Relaxed surfaces of UZrC2 (R-3m)

Miller indices refer to the conventional cell with roughly a = 3.4 Å, c = 16.8 Å. A slab's termination, or an adsorbate's site, needn't be the most stable one. Unless it was free, the lattice is the bulk crystal's, which may come from another functional.

A (10-14) slab (14 C, 7 U and 7 Zr atoms), relaxed in PBEsol:
28
Lattice="3.3508 0 0 0 6.839 0 0 0 29.8035" pbc="T T F"
U 1.675 1.864 7.667
C 0 0.223 7.766
C 0 3.544 7.832
Zr 1.675 5.345 7.906
Zr 0 0.174 10.136
C 1.675 1.881 10.057
C 1.675 5.348 10.096
U 0 3.574 10.173
C 0 0.112 12.492
Zr 1.675 1.784 12.508
C 0 3.471 12.541
U 1.675 5.211 12.52
U 0 0 14.902
C 1.675 1.732 14.882
Zr 0 3.42 14.902
C 1.675 5.108 14.922
U 1.675 1.628 17.283
C 0 3.368 17.263
Zr 1.675 5.055 17.295
C 0 6.727 17.311
U 0 3.265 19.631
C 1.675 1.491 19.707
C 1.675 4.958 19.746
Zr 0 6.665 19.667
Zr 1.675 1.494 21.898
C 0 3.295 21.972
C 0 6.616 22.037
U 1.675 4.975 22.136

A (20-25) slab (32 C, 16 U and 16 Zr atoms), relaxed in PBEsol:
64
Lattice="3.3508 0 0 0 24.5436 0 0 0 26.088" pbc="T T F"
Zr 0 7.95 7.94
C 1.675 9.487 8.132
C 0 22.13 8.281
U 1.675 23.418 8.302
U 0 11.153 8.369
C 1.675 12.748 8.821
C 0 0.485 8.851
Zr 1.675 2.189 9.235
Zr 0 14.449 9.238
C 0 3.858 9.444
C 1.675 16.148 9.434
U 1.675 5.501 9.644
U 0 17.749 9.611
C 0 7.289 10.01
C 1.675 19.294 10.119
Zr 0 21.178 10.308
Zr 1.675 8.944 10.421
C 0 10.636 10.714
C 1.675 22.849 10.653
U 1.675 12.269 11.136
U 0 24.526 11.109
C 1.675 1.717 11.385
C 0 14.025 11.384
Zr 0 3.356 11.76
Zr 1.675 15.64 11.754
C 1.675 5.019 11.99
C 0 17.319 11.971
U 0 6.704 12.329
U 1.675 18.988 12.375
C 0 20.712 12.628
C 1.675 8.421 12.697
Zr 1.675 22.328 13.015
Zr 0 10.067 13.073
C 0 23.974 13.391
C 1.675 11.683 13.46
U 0 13.407 13.713
U 1.675 1.147 13.76
C 0 2.832 14.098
C 1.675 15.076 14.117
Zr 1.675 4.495 14.328
Zr 0 16.755 14.334
C 0 6.135 14.703
C 1.675 18.37 14.704
U 1.675 7.869 14.979
U 0 20.126 14.952
C 0 9.546 15.435
C 1.675 21.759 15.374
Zr 0 23.451 15.667
Zr 1.675 11.217 15.78
C 0 13.101 15.97
C 1.675 0.562 16.078
U 0 2.351 16.444
U 1.675 14.646 16.477
C 1.675 3.994 16.644
C 0 16.247 16.654
Zr 0 5.662 16.853
Zr 1.675 17.946 16.85
C 1.675 7.366 17.237
C 0 19.647 17.267
U 1.675 21.242 17.719
U 0 8.977 17.786
C 1.675 10.265 17.807
C 0 22.908 17.956
Zr 1.675 24.445 18.148

A (10-17) slab (28 C, 14 U and 14 Zr atoms), relaxed in PBEsol:
56
Lattice="3.3508 0 0 0 17.6237 0 0 0 28.4197" pbc="T T F"
Zr 0 5.274 7.981
C 1.675 3.791 8.327
U 1.675 10.696 8.537
C 0 12.039 8.477
U 0 2.089 8.664
C 1.675 0.566 9.162
C 0 9.268 9.159
Zr 1.675 7.655 9.694
Zr 0 16.577 9.729
C 0 6.061 10.01
C 1.675 14.958 10.198
U 0 13.198 10.337
U 1.675 4.398 10.646
C 1.675 11.528 10.79
C 0 2.749 10.973
Zr 0 9.89 11.414
Zr 1.675 1.138 11.462
C 1.675 8.275 11.85
C 0 17.152 11.837
U 0 6.586 12.441
U 1.675 15.467 12.396
C 0 13.779 12.699
C 1.675 4.933 12.964
Zr 1.675 12.125 13.157
Zr 0 3.302 13.345
C 0 10.512 13.649
C 1.675 1.684 13.712
U 0 0 14.21
U 1.675 8.812 14.21
C 1.675 15.939 14.708
C 0 7.111 14.77
Zr 0 14.322 15.075
Zr 1.675 5.499 15.263
C 1.675 12.691 15.455
C 0 3.845 15.721
U 1.675 2.157 16.024
U 0 11.037 15.979
C 0 0.471 16.583
C 1.675 9.349 16.57
Zr 0 7.734 17.006
Zr 1.675 16.486 16.957
C 0 14.875 17.447
C 1.675 6.096 17.629
U 1.675 13.226 17.774
U 0 4.426 18.083
C 1.675 2.665 18.222
C 0 11.562 18.41
Zr 0 1.047 18.691
Zr 1.675 9.969 18.726
C 0 8.355 19.261
C 1.675 17.057 19.258
U 0 15.535 19.756
C 0 5.585 19.943
U 1.675 6.927 19.883
C 1.675 13.833 20.093
Zr 0 12.35 20.439

A (11-26) slab (16 C, 8 U and 8 Zr atoms), relaxed in PBEsol:
32
Lattice="5.8038 0 0 1.9346 6.5597 0 0 0 26.9666" pbc="T T F"
C 6.21 3.677 8.052
U 2.067 4.82 8.451
Zr 1.048 1.628 8.638
C 3.786 6.093 9.184
C 2.81 2.75 9.302
U 4.815 4 9.773
Zr 3.801 0.698 9.989
C 5.781 1.894 10.544
C 6.772 5.164 10.508
Zr 2.873 6.386 11.338
U 1.909 3.124 11.429
C 2.905 0.984 12.008
C 3.861 4.334 12.042
Zr 5.787 5.545 12.737
U 4.825 2.292 12.768
C 5.81 0.167 13.436
C 6.765 3.538 13.53
U 1.946 1.414 14.198
Zr 2.918 4.72 14.229
C 4.845 5.931 14.925
C 3.866 2.721 14.958
U 4.862 0.582 15.538
Zr 5.832 3.879 15.628
C 0.99 1.811 16.422
C 1.933 5.101 16.458
Zr 2.97 3.007 16.977
U 3.891 6.265 17.193
C 3.962 0.956 17.665
C 4.919 4.172 17.783
Zr 5.723 2.077 18.328
U 6.639 5.445 18.516
C 0.561 0.028 18.915

A (20-25) slab (16 C, 8 U and 8 Zr atoms), relaxed in PBEsol with the first 12 atoms held:
32
Lattice="3.3508 0 0 -1.6754 12.2718 0 0 0 25.7454" pbc="T T F"
C 1.675 8.406 11.025
Zr 0 10.062 11.368
C 1.675 11.717 11.711
U 1.675 1.144 12.035
C 0 2.842 12.359
Zr 1.675 4.498 12.701
C 0 6.153 13.044
U 1.675 7.851 13.368
C 0 9.55 13.692
Zr 1.675 11.205 14.035
C 1.675 0.589 14.378
U 0 2.287 14.702
C 0 4.263 7.965
U 1.675 5.552 7.967
C 0 7.177 8.479
Zr 1.675 8.864 8.873
C 0 10.574 9.071
U 1.675 12.176 9.28
C 1.675 1.45 9.779
Zr 0 3.33 9.997
C 1.675 4.989 10.336
U 0 6.671 10.753
C 1.675 3.936 15.074
Zr 0 5.628 15.331
C 1.675 7.285 15.716
U 0 9.061 16.076
C 1.675 10.698 16.327
Zr 1.675 0.099 16.552
C 0 1.819 17.001
U 1.675 3.429 17.429
C 0 5.104 17.631
Zr 1.675 6.64 17.796

A (10-17) slab (14 C, 7 U and 7 Zr atoms), relaxed in PBEsol with the first 10 atoms held:
28
Lattice="3.3508 0 0 -1.6754 8.8118 0 0 0 27.9735" pbc="T T F"
C 1.675 8.243 11.87
U 0 6.582 12.353
C 1.675 4.921 12.835
Zr 0 3.291 13.281
C 1.675 1.661 13.728
U 0 0 14.21
C 0 7.151 14.692
Zr 1.675 5.521 15.138
C 0 3.89 15.585
U 1.675 2.23 16.067
Zr 0 5.273 7.915
C 1.675 3.791 8.266
U 0 2.068 8.634
C 1.675 0.587 9.163
Zr 1.675 7.72 9.648
C 0 6.099 9.927
U 1.675 4.389 10.569
C 0 2.713 10.93
Zr 1.675 1.085 11.447
C 0 0.545 16.593
Zr 0 7.738 16.974
C 1.675 6.135 17.567
U 0 4.495 18.021
C 1.675 2.76 18.247
Zr 0 1.171 18.704
C 0 8.417 19.263
U 1.675 6.953 19.849
C 0 5.626 19.906

A (11-29) slab (36 C, 18 U and 18 Zr atoms), relaxed in PBEsol:
72
Lattice="7.6158 0 0 1.4743 11.5135 0 0 0 26.6765" pbc="T T F"
U 1.525 11.422 7.862
C 5.861 4.783 8.343
C 7.127 10.638 8.256
Zr 3.755 4.199 8.512
Zr 4.557 10.124 8.557
C 2.262 9.518 8.676
U 6.979 3.034 8.838
C 1.535 3.488 8.792
U 7.645 8.641 8.975
C 4.586 2.411 9.442
C 5.269 8.263 9.408
Zr 2.313 1.652 9.737
Zr 3.044 7.521 9.732
C 7.674 0.944 9.859
C 8.433 6.858 9.953
U 6.129 6.087 10.086
U 5.375 0.315 10.241
C 3.789 5.374 10.361
C 4.555 11.089 10.507
Zr 1.553 4.714 10.762
Zr 2.297 10.442 10.89
C 6.9 4.004 11.011
C 7.617 9.738 11.122
U 4.647 3.356 11.544
U 5.375 9.086 11.574
C 2.317 2.62 11.755
C 3.052 8.387 11.771
Zr 7.703 1.94 12.065
Zr 8.445 7.713 12.105
C 5.453 1.265 12.437
C 6.202 6.995 12.391
U 3.942 6.309 12.696
U 3.188 0.558 12.781
C 1.609 5.628 12.923
C 2.308 11.401 12.987
Zr 7.014 4.958 13.303
Zr 7.724 10.708 13.374
C 4.815 4.265 13.689
C 5.514 10.039 13.754
U 2.461 3.595 13.895
U 3.181 9.357 13.981
C 7.812 2.888 14.239
C 8.537 8.672 14.286
Zr 5.561 2.212 14.612
Zr 6.294 7.953 14.572
C 3.331 1.532 14.921
C 4.071 7.279 14.905
U 1.002 0.796 15.132
U 1.748 6.58 15.102
C 7.122 5.928 15.555
C 6.364 0.148 15.666
Zr 4.826 5.224 15.787
Zr 5.57 10.953 15.914
C 2.568 4.577 16.17
C 3.334 10.292 16.316
U 7.889 3.838 16.435
U 8.609 9.579 16.591
C 6.306 8.808 16.724
C 5.591 3.208 16.818
Zr 3.335 2.501 16.94
Zr 4.079 8.146 16.944
C 1.063 1.742 17.235
C 1.854 7.403 17.269
U 7.094 7.025 17.701
U 6.286 1.118 17.838
C 4.114 0.664 17.884
C 4.861 6.148 18
Zr 2.566 5.542 18.119
Zr 3.368 11.467 18.165
C 8.878 10.883 18.333
C 7.611 5.028 18.42
U 5.598 4.244 18.815

A (10-12) slab (24 C, 12 U and 12 Zr atoms), relaxed in PBEsol:
48
Lattice="3.3508 0 0 0 17.8857 0 0 0 26.3842" pbc="T T F"
C 0 4.38 8.009
U 1.675 5.66 8.124
Zr 0 14.709 8.367
C 1.675 16.233 8.655
C 0 7.222 8.79
U 0 17.874 8.981
Zr 1.675 8.891 9.281
C 1.675 1.468 9.611
C 0 10.541 9.601
U 1.675 12.165 9.912
Zr 0 3.298 9.973
C 1.675 4.933 10.438
C 0 13.928 10.392
Zr 1.675 15.552 10.906
U 0 6.563 11.012
C 0 17.228 11.289
C 1.675 8.275 11.392
U 1.675 0.95 11.84
Zr 0 9.88 11.876
C 0 2.632 12.248
C 1.675 11.523 12.217
U 0 13.183 12.664
Zr 1.675 4.219 12.76
C 1.675 14.88 13.137
C 0 5.831 13.247
Zr 0 16.491 13.625
U 1.675 7.527 13.72
C 1.675 0.193 14.137
C 0 9.188 14.167
U 0 1.875 14.544
Zr 1.675 10.83 14.508
C 0 12.436 14.993
C 1.675 3.482 15.096
U 1.675 14.148 15.373
Zr 0 5.158 15.478
C 0 15.778 15.946
C 1.675 6.782 15.992
Zr 1.675 17.412 16.412
U 0 8.546 16.472
C 0 1.357 16.773
C 1.675 10.169 16.783
Zr 0 11.819 17.103
U 1.675 2.836 17.403
C 1.675 13.489 17.594
C 0 4.478 17.729
Zr 1.675 6.002 18.017
U 0 15.05 18.26
C 1.675 16.33 18.375
